Relaxed surfaces of MgCdCo8B8 (P2/c)

Miller indices refer to the conventional cell with roughly a = 4.1 Å, b = 19.0 Å, c = 4.1 Å, beta = 92.7°. A slab's termination, or an adsorbate's site, needn't be the most stable one. Unless it was free, the lattice is the bulk crystal's, which may come from another functional.

A (010) slab (32 B, 4 Cd, 32 Co and 4 Mg atoms), relaxed in RPBE:
72
Lattice="5.7661 0 0 -0.0049 6.0515 0 0 0 31.3913" pbc="T T F"
Cd 2.161 0.756 7.196
Mg 5.044 0.756 7.242
Mg 2.159 3.782 7.242
Cd 5.042 3.782 7.196
Co 0.719 2.269 9.227
Co 3.602 2.27 9.227
Co 0.716 5.295 9.227
Co 3.599 5.295 9.227
B 5.044 0.756 9.734
B 2.159 3.782 9.734
B 2.161 0.756 9.766
B 5.042 3.782 9.766
B 2.16 2.272 10.766
B 5.043 2.267 10.766
B 2.158 5.292 10.766
B 5.041 5.298 10.766
Co 0.716 0.756 11.263
Co 3.607 0.756 11.263
Co 0.722 3.782 11.263
Co 3.596 3.782 11.263
Co 2.16 2.268 12.875
Co 5.044 2.271 12.875
Co 2.158 5.297 12.875
Co 5.041 5.293 12.875
B 0.72 0.756 13.353
B 3.603 0.756 13.353
B 0.718 3.782 13.353
B 3.601 3.782 13.353
B 0.719 2.269 14.405
B 3.602 2.269 14.405
B 0.716 5.295 14.405
B 3.599 5.295 14.405
Co 2.162 0.756 14.89
Co 5.045 0.756 14.889
Co 2.159 3.782 14.889
Co 5.042 3.782 14.89
Co 0.719 2.269 16.501
Co 3.602 2.269 16.502
Co 0.717 5.295 16.502
Co 3.6 5.295 16.501
B 2.162 0.756 16.986
B 5.045 0.756 16.986
B 2.159 3.782 16.986
B 5.042 3.782 16.986
B 2.161 2.269 18.038
B 5.044 2.269 18.038
B 2.158 5.295 18.038
B 5.041 5.295 18.038
Co 0.721 0.758 18.516
Co 3.603 0.755 18.516
Co 0.718 3.781 18.516
Co 3.601 3.784 18.516
Co 2.165 2.269 20.128
Co 5.039 2.269 20.128
Co 2.154 5.295 20.128
Co 5.046 5.295 20.128
B 0.721 0.754 20.625
B 3.603 0.759 20.625
B 0.718 3.785 20.625
B 3.601 3.78 20.625
B 0.719 2.269 21.625
B 3.6 5.295 21.625
B 3.602 2.269 21.658
B 0.717 5.295 21.658
Co 2.162 0.757 22.164
Co 5.045 0.756 22.164
Co 2.16 3.782 22.164
Co 5.043 3.783 22.164
Mg 3.602 2.269 24.149
Mg 0.717 5.295 24.149
Cd 0.719 2.269 24.195
Cd 3.6 5.295 24.195

A (010) slab with C added as an adsorbate (64 B, 1 C, 8 Cd, 64 Co and 8 Mg atoms), relaxed in RPBE with the first 72 atoms held:
145
Lattice="5.7612 6.0515 0 -5.771 6.0515 0 0 0 31.3913" pbc="T T F"
Cd -0.724 3.782 5.946
Cd -3.61 6.808 5.946
Cd 2.156 6.808 5.946
Cd -0.729 9.834 5.946
Mg -0.722 0.756 5.992
Mg -3.607 3.782 5.992
Mg 2.159 3.782 5.992
Mg -0.727 6.808 5.992
Co -2.164 2.27 7.977
Co 0.719 2.269 7.977
Co -5.05 5.295 7.977
Co -2.167 5.295 7.977
Co 0.716 5.295 7.977
Co 3.599 5.295 7.977
Co -2.169 8.321 7.977
Co 0.714 8.32 7.977
B -0.722 0.756 8.484
B -3.607 3.782 8.484
B -0.724 3.782 8.516
B 2.159 3.782 8.484
B -3.61 6.808 8.516
B -0.727 6.808 8.484
B 2.157 6.808 8.516
B -0.729 9.834 8.516
B -0.723 2.267 9.516
B 2.16 2.272 9.516
B -3.608 5.292 9.516
B -0.726 5.298 9.516
B 2.158 5.292 9.516
B 5.041 5.298 9.516
B -0.728 8.318 9.516
B 2.155 8.323 9.516
Co 0.716 0.756 10.013
Co -2.17 3.782 10.013
Co 0.722 3.782 10.013
Co 3.596 3.782 10.013
Co -2.164 6.808 10.013
Co 0.711 6.808 10.013
Co 3.602 6.808 10.013
Co 0.717 9.834 10.013
Co -0.723 2.271 11.625
Co 2.16 2.268 11.625
Co -3.608 5.297 11.625
Co -0.725 5.293 11.625
Co 2.158 5.297 11.625
Co 5.041 5.293 11.625
Co -0.728 8.322 11.625
Co 2.155 8.319 11.625
B 0.72 0.756 12.103
B -2.166 3.782 12.103
B 0.718 3.782 12.103
B 3.601 3.782 12.103
B -2.168 6.808 12.103
B 0.715 6.808 12.103
B 3.598 6.808 12.103
B 0.713 9.834 12.103
B -2.164 2.269 13.155
B 0.719 2.269 13.155
B -5.05 5.295 13.155
B -2.167 5.295 13.155
B 0.716 5.295 13.155
B 3.599 5.295 13.155
B -2.169 8.321 13.155
B 0.714 8.321 13.155
Co -0.721 0.756 13.639
Co -3.607 3.782 13.639
Co -0.724 3.782 13.64
Co 2.159 3.782 13.639
Co -3.609 6.808 13.64
Co -0.726 6.808 13.639
Co 2.157 6.808 13.64
Co -0.729 9.834 13.64
Co -2.164 2.274 15.253
Co 0.718 2.272 15.252
Co -5.049 5.299 15.252
Co -2.166 5.292 15.252
Co 0.716 5.29 15.253
Co 3.598 5.297 15.252
Co -2.17 8.316 15.252
Co 0.715 8.318 15.252
B -0.722 0.762 15.736
B -3.605 3.784 15.735
B -0.724 3.782 15.741
B 2.157 3.78 15.735
B -3.61 6.808 15.737
B -0.726 6.803 15.736
B 2.157 6.808 15.735
B -0.729 9.834 15.734
B -0.724 2.276 16.796
B -3.61 5.3 16.79
B -0.724 5.288 16.795
B 2.158 5.296 16.787
B 5.041 5.297 16.781
B -3.61 8.316 16.789
B -0.728 8.319 16.781
B 2.156 8.32 16.787
Co 0.714 0.77 17.27
Co -2.172 3.789 17.276
Co 0.725 3.776 17.276
Co 3.592 3.78 17.261
Co -2.161 6.794 17.27
Co 0.711 6.798 17.267
Co 3.602 6.817 17.267
Co 0.722 9.835 17.261
Co -0.726 2.298 18.907
Co -3.612 5.324 18.886
Co -0.723 5.267 18.908
Co 2.149 5.308 18.876
Co -3.608 8.292 18.888
Co -0.731 8.325 18.851
Co 2.164 8.308 18.878
Co -0.727 11.341 18.853
B 3.596 3.777 19.349
B 0.717 9.839 19.349
B 0.712 0.754 19.387
B -2.173 3.784 19.403
B 0.726 3.78 19.403
B -2.16 6.81 19.387
B 0.714 6.806 19.373
B 3.6 6.81 19.373
B -2.162 2.269 20.418
B 0.715 2.264 20.4
B -2.163 5.3 20.4
B 0.713 5.295 20.418
B 3.601 5.288 20.361
B -2.165 8.323 20.397
B 0.714 8.328 20.361
B 0.705 11.344 20.397
Co 2.189 3.78 20.89
Co 2.157 6.804 20.941
Co 5.022 6.755 20.899
Co -0.709 6.866 20.899
Co -0.729 9.83 20.865
Co 2.125 9.842 20.889
Co -0.722 3.778 21.043
Co -3.609 6.804 20.982
Cd 3.596 5.284 22.946
Cd 0.725 8.332 22.945
Mg -2.111 8.415 22.876
Mg 0.657 11.252 22.877
C -0.722 3.781 23.032
Mg 0.745 5.354 22.959
Mg 3.573 8.26 22.961
Cd 0.799 2.127 23.076
Cd -2.24 5.437 23.072

A (010) slab with O added as an adsorbate (64 B, 8 Cd, 64 Co, 8 Mg and 1 O atoms), relaxed in RPBE with the first 72 atoms held:
145
Lattice="5.7612 6.0515 0 -5.771 6.0515 0 0 0 31.3913" pbc="T T F"
Cd -0.724 3.782 5.946
Cd -3.61 6.808 5.946
Cd 2.156 6.808 5.946
Cd -0.729 9.834 5.946
Mg -0.722 0.756 5.992
Mg -3.607 3.782 5.992
Mg 2.159 3.782 5.992
Mg -0.727 6.808 5.992
Co -2.164 2.27 7.977
Co 0.719 2.269 7.977
Co -5.05 5.295 7.977
Co -2.167 5.295 7.977
Co 0.716 5.295 7.977
Co 3.599 5.295 7.977
Co -2.169 8.321 7.977
Co 0.714 8.32 7.977
B -0.722 0.756 8.484
B -3.607 3.782 8.484
B -0.724 3.782 8.516
B 2.159 3.782 8.484
B -3.61 6.808 8.516
B -0.727 6.808 8.484
B 2.157 6.808 8.516
B -0.729 9.834 8.516
B -0.723 2.267 9.516
B 2.16 2.272 9.516
B -3.608 5.292 9.516
B -0.726 5.298 9.516
B 2.158 5.292 9.516
B 5.041 5.298 9.516
B -0.728 8.318 9.516
B 2.155 8.323 9.516
Co 0.716 0.756 10.013
Co -2.17 3.782 10.013
Co 0.722 3.782 10.013
Co 3.596 3.782 10.013
Co -2.164 6.808 10.013
Co 0.711 6.808 10.013
Co 3.602 6.808 10.013
Co 0.717 9.834 10.013
Co -0.723 2.271 11.625
Co 2.16 2.268 11.625
Co -3.608 5.297 11.625
Co -0.725 5.293 11.625
Co 2.158 5.297 11.625
Co 5.041 5.293 11.625
Co -0.728 8.322 11.625
Co 2.155 8.319 11.625
B 0.72 0.756 12.103
B -2.166 3.782 12.103
B 0.718 3.782 12.103
B 3.601 3.782 12.103
B -2.168 6.808 12.103
B 0.715 6.808 12.103
B 3.598 6.808 12.103
B 0.713 9.834 12.103
B -2.164 2.269 13.155
B 0.719 2.269 13.155
B -5.05 5.295 13.155
B -2.167 5.295 13.155
B 0.716 5.295 13.155
B 3.599 5.295 13.155
B -2.169 8.321 13.155
B 0.714 8.321 13.155
Co -0.721 0.756 13.639
Co -3.607 3.782 13.639
Co -0.724 3.782 13.64
Co 2.159 3.782 13.639
Co -3.609 6.808 13.64
Co -0.726 6.808 13.639
Co 2.157 6.808 13.64
Co -0.729 9.834 13.64
Co 0.718 2.268 15.252
Co -5.051 5.297 15.252
Co -2.168 5.294 15.251
Co 0.717 5.294 15.251
Co 3.601 5.296 15.252
Co -2.17 8.322 15.251
Co 0.715 8.321 15.251
Co 3.598 8.319 15.252
B -0.722 0.756 15.738
B -3.607 3.782 15.735
B -0.725 3.78 15.736
B 2.159 3.782 15.736
B -3.61 6.809 15.736
B -0.726 6.808 15.734
B 2.157 6.807 15.736
B -0.728 9.836 15.736
B -0.723 2.268 16.791
B 2.159 2.27 16.789
B -3.609 5.296 16.788
B -0.726 5.293 16.785
B 2.159 5.294 16.789
B 5.041 5.296 16.792
B -0.726 8.323 16.784
B 2.156 8.32 16.788
Co 0.72 0.758 17.271
Co -2.168 3.779 17.266
Co 0.716 3.779 17.267
Co 3.602 3.786 17.267
Co -2.168 6.808 17.263
Co 0.715 6.807 17.263
Co 3.598 6.806 17.271
Co 0.715 9.836 17.266
Co -0.727 2.27 18.891
Co 2.161 2.274 18.877
Co -3.615 5.298 18.88
Co -0.725 5.284 18.867
Co 2.158 5.289 18.88
Co -0.727 8.331 18.868
Co 2.162 8.317 18.878
Co -0.725 11.346 18.89
B -2.168 3.781 19.376
B 0.709 3.787 19.381
B -5.044 6.807 19.388
B -2.17 6.811 19.356
B 0.717 6.804 19.356
B 3.59 6.808 19.387
B -2.161 9.828 19.38
B 0.716 9.834 19.376
B -2.16 2.265 20.414
B 0.709 2.269 20.387
B -5.049 5.298 20.415
B -2.17 5.299 20.38
B 0.712 5.298 20.406
B 3.606 5.294 20.387
B -2.16 8.317 20.405
B 0.714 8.316 20.38
Co -0.743 3.797 20.936
Co 2.16 3.775 20.911
Co -3.584 6.826 20.916
Co -0.727 6.804 20.86
Co 2.13 6.802 20.917
Co 5.038 6.802 20.917
Co -0.71 9.827 20.937
Co 2.154 9.828 20.912
Mg -5.089 5.454 22.904
Mg 0.588 5.572 22.921
Mg -2.043 8.049 22.92
Mg 3.636 8.165 22.903
Cd 0.876 2.588 23.014
Cd 3.438 4.986 23.01
Cd -2.236 5.128 23
Cd 0.779 8.493 23.004
O -0.718 0.762 23.219

A (010) slab (64 B, 8 Cd, 64 Co and 8 Mg atoms), relaxed in RPBE with the first 72 atoms held:
144
Lattice="5.7612 6.0515 0 -5.771 6.0515 0 0 0 31.3913" pbc="T T F"
Cd -0.724 3.782 5.946
Cd -3.61 6.808 5.946
Cd 2.156 6.808 5.946
Cd -0.729 9.834 5.946
Mg -0.722 0.756 5.992
Mg -3.607 3.782 5.992
Mg 2.159 3.782 5.992
Mg -0.727 6.808 5.992
Co -2.164 2.27 7.977
Co 0.719 2.269 7.977
Co -5.05 5.295 7.977
Co -2.167 5.295 7.977
Co 0.716 5.295 7.977
Co 3.599 5.295 7.977
Co -2.169 8.321 7.977
Co 0.714 8.32 7.977
B -0.722 0.756 8.484
B -3.607 3.782 8.484
B -0.724 3.782 8.516
B 2.159 3.782 8.484
B -3.61 6.808 8.516
B -0.727 6.808 8.484
B 2.157 6.808 8.516
B -0.729 9.834 8.516
B -0.723 2.267 9.516
B 2.16 2.272 9.516
B -3.608 5.292 9.516
B -0.726 5.298 9.516
B 2.158 5.292 9.516
B 5.041 5.298 9.516
B -0.728 8.318 9.516
B 2.155 8.323 9.516
Co 0.716 0.756 10.013
Co -2.17 3.782 10.013
Co 0.722 3.782 10.013
Co 3.596 3.782 10.013
Co -2.164 6.808 10.013
Co 0.711 6.808 10.013
Co 3.602 6.808 10.013
Co 0.717 9.834 10.013
Co -0.723 2.271 11.625
Co 2.16 2.268 11.625
Co -3.608 5.297 11.625
Co -0.725 5.293 11.625
Co 2.158 5.297 11.625
Co 5.041 5.293 11.625
Co -0.728 8.322 11.625
Co 2.155 8.319 11.625
B 0.72 0.756 12.103
B -2.166 3.782 12.103
B 0.718 3.782 12.103
B 3.601 3.782 12.103
B -2.168 6.808 12.103
B 0.715 6.808 12.103
B 3.598 6.808 12.103
B 0.713 9.834 12.103
B -2.164 2.269 13.155
B 0.719 2.269 13.155
B -5.05 5.295 13.155
B -2.167 5.295 13.155
B 0.716 5.295 13.155
B 3.599 5.295 13.155
B -2.169 8.321 13.155
B 0.714 8.321 13.155
Co -0.721 0.756 13.639
Co -3.607 3.782 13.639
Co -0.724 3.782 13.64
Co 2.159 3.782 13.639
Co -3.609 6.808 13.64
Co -0.726 6.808 13.639
Co 2.157 6.808 13.64
Co -0.729 9.834 13.64
Co -2.164 2.269 15.253
Co 0.719 2.269 15.251
Co -5.05 5.295 15.253
Co -2.167 5.295 15.252
Co 0.716 5.295 15.253
Co 3.599 5.295 15.251
Co -2.169 8.321 15.253
Co 0.714 8.321 15.252
B -0.721 0.756 15.737
B -3.607 3.782 15.737
B -0.724 3.782 15.737
B 2.159 3.782 15.737
B -3.61 6.808 15.737
B -0.726 6.808 15.737
B 2.157 6.808 15.737
B -0.729 9.834 15.737
B -0.723 2.269 16.789
B 2.16 2.269 16.789
B -3.608 5.295 16.789
B -0.725 5.295 16.789
B 2.158 5.295 16.789
B 5.041 5.295 16.789
B -0.727 8.321 16.789
B 2.155 8.321 16.789
Co 0.72 0.758 17.267
Co -2.165 3.784 17.267
Co 0.717 3.781 17.267
Co 3.601 3.784 17.267
Co -2.168 6.806 17.267
Co 0.716 6.809 17.267
Co 3.598 6.806 17.267
Co 0.713 9.832 17.267
Co -0.726 2.27 18.88
Co -3.612 5.295 18.88
Co -0.722 5.295 18.879
Co 2.155 5.295 18.88
Co -3.607 8.321 18.879
Co -0.731 8.321 18.879
Co 2.159 8.321 18.88
Co -0.727 11.346 18.88
B -2.165 3.78 19.378
B 0.717 3.784 19.377
B -5.051 6.806 19.377
B -2.168 6.81 19.376
B 0.715 6.806 19.376
B 3.598 6.81 19.377
B -2.17 9.831 19.378
B 0.712 9.836 19.377
B -2.164 2.269 20.408
B 0.719 2.27 20.38
B -5.05 5.296 20.408
B -2.167 5.295 20.381
B 0.716 5.296 20.407
B 3.599 5.295 20.38
B -2.169 8.32 20.407
B 0.714 8.321 20.381
Co -0.721 0.756 20.915
Co -3.607 3.782 20.915
Co -0.724 3.783 20.916
Co 2.159 3.782 20.916
Co -3.61 6.808 20.915
Co -0.726 6.807 20.914
Co 2.157 6.808 20.915
Co -0.728 9.833 20.916
Mg -5.054 5.33 22.902
Mg 0.713 5.327 22.902
Mg -2.165 8.289 22.901
Mg 3.602 8.286 22.902
Cd 0.724 2.306 22.96
Cd -2.171 5.262 22.962
Cd 3.594 5.259 22.959
Cd 0.718 8.355 22.962
